Relaxed surfaces of Cd2TiPbO6 (R3)

Miller indices refer to the conventional cell with roughly a = 5.4 Å, c = 14.9 Å. A slab's termination, or an adsorbate's site, needn't be the most stable one. Unless it was free, the lattice is the bulk crystal's, which may come from another functional.

A (0001) slab (6 Cd, 18 O, 3 Pb and 3 Ti atoms), relaxed in r2SCAN+rVV10 with the first 10 atoms held:
30
Lattice="5.473 0 0 -2.7365 4.7398 0 0 0 28.5272" pbc="T T F"
Cd 0 3.16 12.26
O 1.696 0.249 13.079
O 4.41 1.344 13.079
O 2.104 3.147 13.079
Ti 2.737 1.58 13.937
Pb 0 0 14.571
O 3.53 0.266 15.356
O 1.202 1.549 15.356
O 3.477 2.924 15.356
Cd 0 3.16 16.268
Cd 0 0 7.944
O -1.005 1.84 8.173
O 1.646 2.949 8.173
O -0.641 4.691 8.173
Ti 0 3.16 9.057
Pb 2.737 1.58 9.535
O 0.812 1.821 10.43
O -1.566 3.126 10.43
O 0.753 4.533 10.43
Cd 0 0 11.384
Cd 2.737 1.58 17.152
O -0.66 1.537 18.024
O 1.736 3.399 18.024
O -1.075 4.543 18.024
Ti 0 0 19.005
Pb 0 3.16 19.408
O 0.682 1.393 20.322
O -1.871 3.453 20.322
O 1.19 4.634 20.322
Cd 2.737 1.58 20.696

A (10-14) slab (8 Cd, 24 O, 4 Pb and 4 Ti atoms), relaxed in r2SCAN+rVV10 with the first 17 atoms held:
40
Lattice="5.473 0 0 0 8.0027 0 0 0 26.0194" pbc="T T F"
O 3.53 6.999 11.045
O 2.104 3.327 11.076
Ti 2.737 5.091 11.36
Cd 2.737 1.014 11.458
Cd 0 2.815 11.715
Pb 0 6.728 11.828
O 4.41 4.751 12.182
O 0.741 0.641 12.322
O 1.696 5.616 12.854
O 3.939 1.726 13.166
O 0.794 2.739 13.953
O 4.841 7.07 13.984
Ti 0 0.831 14.268
Cd 0 4.757 14.365
Cd 2.737 6.558 14.623
Pb 2.737 2.468 14.736
O 1.673 0.491 15.09
O 3.936 2.096 7.435
O 0.667 3.325 8.203
O 4.893 7.521 8.244
Ti 5.233 1.339 8.523
Cd 5.43 5.332 8.571
Pb 2.625 2.966 8.819
Cd 2.797 7.186 8.901
O 1.634 1.018 9.112
O 3.377 4.928 9.285
O 4.378 1.792 10.073
O 1.219 6.022 10.252
O 3.478 4.386 15.211
O 4.415 1.333 15.766
O 1.258 5.501 16.03
O 2.162 2.726 16.945
O 3.622 6.518 16.981
Cd 2.643 0.439 17.222
Ti 2.775 4.577 17.213
Cd 0.032 2.313 17.469
Pb 0.114 6.184 17.693
O 4.477 4.182 17.9
O 0.645 0.211 18.105
O 1.726 5.118 18.586

A (0001) slab (10 Cd, 30 O, 5 Pb and 5 Ti atoms), relaxed in r2SCAN+rVV10 with the first 20 atoms held:
50
Lattice="5.473 0 0 -2.7365 4.7398 0 0 0 38.3465" pbc="T T F"
Pb 0 0 14.571
O 3.53 0.266 15.356
O 1.202 1.549 15.356
O 3.477 2.924 15.356
Cd 0 3.16 16.268
Cd 2.737 1.58 17.169
O -0.632 1.567 17.989
O 1.696 3.409 17.989
O -1.063 4.504 17.989
Ti 0 0 18.846
Pb 0 3.16 19.481
O 0.741 1.344 20.265
O -1.943 3.426 20.265
O 1.202 4.709 20.265
Cd 2.737 1.58 21.177
Cd 0 0 22.079
O -1.041 1.829 22.898
O 1.673 2.924 22.898
O -0.632 4.727 22.898
Ti 0 3.16 23.756
Cd 0 0 7.939
O -1.008 1.841 8.149
O 1.646 2.947 8.149
O -0.638 4.692 8.149
Ti 0 3.16 9.029
Pb 2.737 1.58 9.514
O 0.808 1.812 10.404
O -1.571 3.134 10.404
O 0.763 4.533 10.404
Cd 0 0 11.393
Cd 0 3.16 12.212
O 1.703 0.237 13.082
O 4.416 1.356 13.082
O 2.09 3.146 13.082
Ti 2.737 1.58 13.933
Pb 2.737 1.58 24.392
O 0.79 1.836 25.172
O -1.541 3.137 25.172
O 0.751 4.506 25.172
Cd 0 0 26.105
Cd 0 3.16 26.966
O 1.737 0.236 27.853
O 4.4 1.386 27.853
O 2.072 3.117 27.853
Ti 2.737 1.58 28.834
Pb 0 0 29.237
O 3.602 0.294 30.15
O 1.19 1.473 30.15
O 3.417 2.972 30.15
Cd 0 3.16 30.519
